Relaxed structures: Pnma Sb2S3(100) on Fm-3m K2PtCl6(110)

3 cells of Sb2S3(100) on 2 of K2PtCl6(110), with [01-1] along [1-1-2]; the film is strained by +2.8% and −0.6% in the plane and −1.2% along its normal. The learned potential PET-MAD placed the film on the substrate, for up to three pairs of terminations. DFT then relaxed up to 6 Å on each side of the interface, with the rest of the substrate held and the rest of the film rigid, and the same atoms of each slab alone.

The interface (72 Cl, 24 K, 12 Pt, 72 S and 48 Sb atoms), relaxed in r2SCAN+rVV10:
228
Lattice="6.8319 9.6618 0 -6.8319 9.6618 0 0 0 57.6" pbc="T T F"
Cl -1.745 4.83 6.883
Cl 1.736 4.824 6.893
Cl -1.745 14.492 6.883
Cl 1.736 14.486 6.893
Pt -3.416 4.833 8.497
Pt 3.416 4.833 8.497
Cl -3.42 7.169 8.506
Cl 3.412 7.169 8.506
Cl -3.413 12.159 8.516
Cl 3.419 12.159 8.516
K -0.001 2.625 8.663
K 0 7.041 8.665
K -0.001 12.286 8.663
K 0 16.703 8.665
Cl -1.786 4.836 10.178
Cl 1.792 4.832 10.185
Cl -5.2 9.663 10.217
Cl -1.634 9.658 10.222
Cl 1.632 9.663 10.217
Cl 5.198 9.658 10.222
Cl -1.786 14.498 10.178
Cl 1.792 14.494 10.185
Pt 0 0.001 11.889
Cl -0.001 2.329 11.914
K -3.417 7.236 11.916
K 3.415 7.236 11.916
Cl 0.002 7.335 11.916
Pt 0 9.663 11.889
Cl -0.001 11.991 11.914
K -3.418 12.086 11.917
K 3.414 12.086 11.917
Cl 0.002 16.997 11.916
Cl -5.187 9.662 13.542
Cl -1.645 9.662 13.542
Cl 1.645 9.662 13.542
Cl 5.187 9.662 13.542
Cl -1.771 4.831 13.667
Cl 1.771 4.831 13.667
Cl -1.771 14.493 13.667
Cl 1.771 14.493 13.667
K 0 2.415 15.312
Pt -3.416 4.831 15.312
Pt 3.416 4.831 15.312
Cl -3.416 7.158 15.312
K 0 7.246 15.312
Cl 3.416 7.158 15.312
K 0 12.077 15.312
Cl -3.416 12.166 15.312
Cl 3.416 12.166 15.312
K 0 16.908 15.312
Cl -1.771 4.831 16.958
Cl 1.771 4.831 16.958
Cl -1.771 14.493 16.958
Cl 1.771 14.493 16.958
Cl -5.187 9.662 17.083
Cl -1.645 9.662 17.083
Cl 1.645 9.662 17.083
Cl 5.187 9.662 17.083
Pt 0 0 18.729
Cl 0 2.327 18.729
K -3.416 7.246 18.729
K 3.416 7.246 18.729
Cl 0 7.335 18.729
Pt 0 9.662 18.729
Cl 0 11.989 18.729
K -3.416 12.077 18.729
K 3.416 12.077 18.729
Cl 0 16.997 18.729
Cl -5.187 9.662 20.374
Cl -1.645 9.662 20.374
Cl 1.645 9.662 20.374
Cl 5.187 9.662 20.374
Cl -1.771 4.831 20.499
Cl 1.771 4.831 20.499
Cl -1.771 14.493 20.499
Cl 1.771 14.493 20.499
K 0.015 2.419 22.15
Pt -3.413 4.833 22.148
Cl -3.39 7.161 22.109
K 0.048 7.248 22.11
Cl -3.442 12.137 22.09
K 0.024 12.083 22.106
Cl 3.386 12.175 22.133
K -0.012 16.935 22.133
Cl 3.451 7.124 22.195
Pt -3.415 14.459 22.152
Cl -1.555 9.71 23.684
Cl -1.777 4.783 23.813
Cl 1.784 4.763 23.817
Cl 1.749 9.63 23.783
Cl -1.783 14.396 23.802
Cl 1.794 14.545 23.814
Cl -5.214 9.685 24.021
Cl 5.214 9.951 24.035
K -3.297 7.467 25.258
Cl -0.242 16.952 25.348
Cl -0.019 7.342 25.386
Pt 0.041 9.674 25.39
K -3.374 11.967 25.441
Cl 0.098 12.004 25.391
K 3.358 7.438 25.511
K 3.323 11.903 25.476
Pt -0.018 19.24 25.703
Cl 0.21 2.222 26.059
Cl -1.71 9.778 26.882
Cl 1.658 9.633 27.055
Cl -5.206 9.105 27.274
Cl 5.164 9.506 27.34
S 1.428 4.474 29.088
S -0.799 7.577 29.143
S -3.243 11.009 29.23
Sb 1.164 1.905 29.772
Sb -1.006 5.135 29.761
S 2.614 7.711 29.936
Sb -3.412 8.358 29.888
S -1.964 14.156 29.926
S 0.187 10.892 29.995
S -1.539 2.392 30.941
S -3.723 5.721 30.866
S -5.911 8.89 30.865
Sb 2.831 5.468 31.069
Sb 0.475 8.613 31.076
Sb -1.789 11.918 31.169
Sb 4.713 9.222 31.705
Sb 2.475 12.451 31.738
Sb 0.136 15.641 31.72
S -0.352 5.556 32.077
S -2.554 8.884 32.083
S -5.01 12.103 32.082
S 4.8 6.843 32.771
S 2.582 10.105 32.775
S 0.227 13.334 32.773
Sb -0.592 3.01 33.116
Sb -2.93 6.218 33.143
Sb -5.21 9.449 33.168
S 5.952 9.977 33.766
S 3.563 13.338 33.782
S 1.344 16.51 33.766
S 2.508 5.257 34.79
S 0.231 8.477 34.79
S -2.047 11.698 34.79
Sb 2.765 7.885 35.424
Sb 0.488 11.105 35.424
Sb -1.79 14.326 35.424
S 1.393 2.048 35.727
S -0.885 5.269 35.727
S -3.162 8.489 35.727
S 3.058 10.473 36.523
S 0.781 13.694 36.523
S -1.496 16.914 36.523
Sb 1.259 4.367 36.805
Sb -1.018 7.588 36.805
Sb -3.295 10.808 36.805
Sb 6.047 10.192 37.407
Sb 3.77 13.413 37.407
Sb 1.493 16.633 37.407
S 1.97 7.303 37.683
S -0.308 10.524 37.683
S -2.585 13.744 37.683
S -0.925 2.848 38.491
S -3.202 6.069 38.491
S -5.479 9.29 38.491
Sb 4.552 6.668 38.788
Sb 2.275 9.889 38.788
Sb -0.002 13.109 38.788
S 4.804 9.3 39.423
S 2.527 12.521 39.423
S 0.25 15.742 39.423
S 1.39 4.473 40.442
S -0.888 7.694 40.442
S -3.165 10.914 40.442
Sb 1.132 1.847 41.082
Sb -1.145 5.067 41.082
Sb -3.423 8.288 41.082
S 2.498 7.677 41.385
S 0.221 10.897 41.385
S -2.057 14.118 41.385
S -1.443 2.47 42.182
S -3.721 5.691 42.182
S -5.998 8.911 42.182
Sb 2.628 5.358 42.462
Sb 0.351 8.579 42.462
Sb -1.927 11.799 42.462
Sb 4.67 9.194 43.063
Sb 2.393 12.414 43.063
Sb 0.116 15.635 43.063
S -0.355 5.642 43.345
S -2.632 8.863 43.345
S -4.91 12.083 43.345
S 4.81 6.875 44.144
S 2.533 10.096 44.144
S 0.256 13.316 44.144
Sb -0.652 3.046 44.443
Sb -2.929 6.267 44.443
Sb -5.207 9.487 44.443
S 5.921 10.089 45.076
S 3.644 13.309 45.076
S 1.367 16.53 45.076
S 2.462 5.216 46.089
S 0.185 8.436 46.089
S -2.093 11.657 46.089
Sb 2.749 7.838 46.739
Sb 0.472 11.058 46.739
Sb -1.805 14.279 46.739
S 1.368 2.027 47.108
S -0.909 5.247 47.108
S -3.186 8.468 47.108
S 3.012 10.435 47.798
S 0.734 13.656 47.798
S -1.543 16.876 47.798
Sb 1.296 4.392 48.141
Sb -0.982 7.613 48.141
Sb -3.259 10.833 48.141
Sb 6.19 10.273 48.788
Sb 3.913 13.493 48.788
Sb 1.635 16.714 48.788
S 1.921 7.247 48.972
S -0.356 10.467 48.972
S -2.634 13.688 48.972
S -0.901 2.842 49.961
S -3.178 6.063 49.961
S -5.456 9.284 49.961
Sb 4.586 6.726 50.074
Sb 2.309 9.946 50.074
Sb 0.032 13.167 50.074
S 4.776 9.268 50.732
S 2.498 12.489 50.732
S 0.221 15.709 50.732

The strained slab of Pnma Sb2S3(100) alone (72 S and 48 Sb atoms), relaxed in r2SCAN+rVV10:
120
Lattice="6.8319 9.6618 0 -6.8319 9.6618 0 0 0 35.84" pbc="T T F"
S 1.441 4.475 7.112
S -0.833 7.697 7.111
S -3.112 10.915 7.111
Sb 1.248 1.925 7.783
Sb -1.029 5.147 7.782
Sb -3.305 8.366 7.781
S 2.599 7.706 7.916
S 0.321 10.927 7.916
S -1.956 14.148 7.916
S -1.404 2.459 8.88
S -3.683 5.678 8.883
S -5.959 8.9 8.882
Sb 2.829 5.454 9.065
Sb 0.554 8.676 9.065
Sb -1.726 11.895 9.064
Sb 4.765 9.242 9.718
Sb 2.486 12.461 9.718
Sb 0.209 15.682 9.72
S -0.319 5.647 10.053
S -2.595 8.865 10.052
S -4.872 12.086 10.054
S 4.855 6.888 10.758
S 2.578 10.107 10.758
S 0.302 13.328 10.758
Sb -0.591 3.034 11.124
Sb -2.868 6.254 11.125
Sb -5.143 9.473 11.125
S 5.95 10.076 11.763
S 3.671 13.296 11.762
S 1.393 16.516 11.764
S 2.573 5.282 12.778
S 0.296 8.502 12.778
S -1.981 11.723 12.778
Sb 2.831 7.909 13.412
Sb 0.553 11.13 13.412
Sb -1.724 14.35 13.412
S 1.458 2.073 13.715
S -0.819 5.293 13.715
S -3.096 8.514 13.715
S 3.124 10.498 14.511
S 0.847 13.718 14.511
S -1.431 16.939 14.511
Sb 1.325 4.392 14.793
Sb -0.952 7.612 14.793
Sb -3.23 10.833 14.793
Sb 6.113 10.217 15.395
Sb 3.836 13.438 15.395
Sb 1.558 16.658 15.395
S 2.035 7.328 15.671
S -0.242 10.548 15.671
S -2.519 13.769 15.671
S -0.859 2.873 16.479
S -3.136 6.094 16.479
S -5.413 9.314 16.479
Sb 4.618 6.693 16.776
Sb 2.34 9.914 16.776
Sb 0.063 13.134 16.776
S 4.87 9.325 17.41
S 2.593 12.546 17.41
S 0.315 15.766 17.41
S 1.455 4.498 18.43
S -0.822 7.718 18.43
S -3.099 10.939 18.43
Sb 1.198 1.871 19.07
Sb -1.08 5.092 19.07
Sb -3.357 8.312 19.07
S 2.563 7.702 19.373
S 0.286 10.922 19.373
S -1.991 14.143 19.373
S -1.378 2.495 20.17
S -3.655 5.715 20.17
S -5.932 8.936 20.17
Sb 2.694 5.383 20.45
Sb 0.416 8.603 20.45
Sb -1.861 11.824 20.45
Sb 4.736 9.218 21.051
Sb 2.459 12.439 21.051
Sb 0.181 15.659 21.051
S -0.289 5.667 21.333
S -2.567 8.887 21.333
S -4.844 12.108 21.333
S 4.876 6.9 22.132
S 2.599 10.12 22.132
S 0.321 13.341 22.132
Sb -0.586 3.071 22.431
Sb -2.864 6.291 22.431
Sb -5.141 9.512 22.431
S 5.987 10.113 23.064
S 3.71 13.334 23.064
S 1.432 16.554 23.064
S 2.527 5.24 24.077
S 0.25 8.461 24.077
S -2.027 11.681 24.077
Sb 2.815 7.862 24.727
Sb 0.538 11.083 24.727
Sb -1.74 14.303 24.727
S 1.434 2.052 25.096
S -0.844 5.272 25.096
S -3.121 8.493 25.096
S 3.077 10.46 25.786
S 0.8 13.68 25.786
S -1.477 16.901 25.786
Sb 1.361 4.417 26.129
Sb -0.916 7.637 26.129
Sb -3.193 10.858 26.129
Sb 6.256 10.298 26.776
Sb 3.978 13.518 26.776
Sb 1.701 16.739 26.776
S 1.986 7.271 26.96
S -0.291 10.492 26.96
S -2.568 13.713 26.96
S -0.835 2.867 27.949
S -3.113 6.088 27.949
S -5.39 9.308 27.949
Sb 4.652 6.75 28.061
Sb 2.375 9.971 28.061
Sb 0.097 13.192 28.061
S 4.841 9.293 28.72
S 2.564 12.513 28.72
S 0.287 15.734 28.72
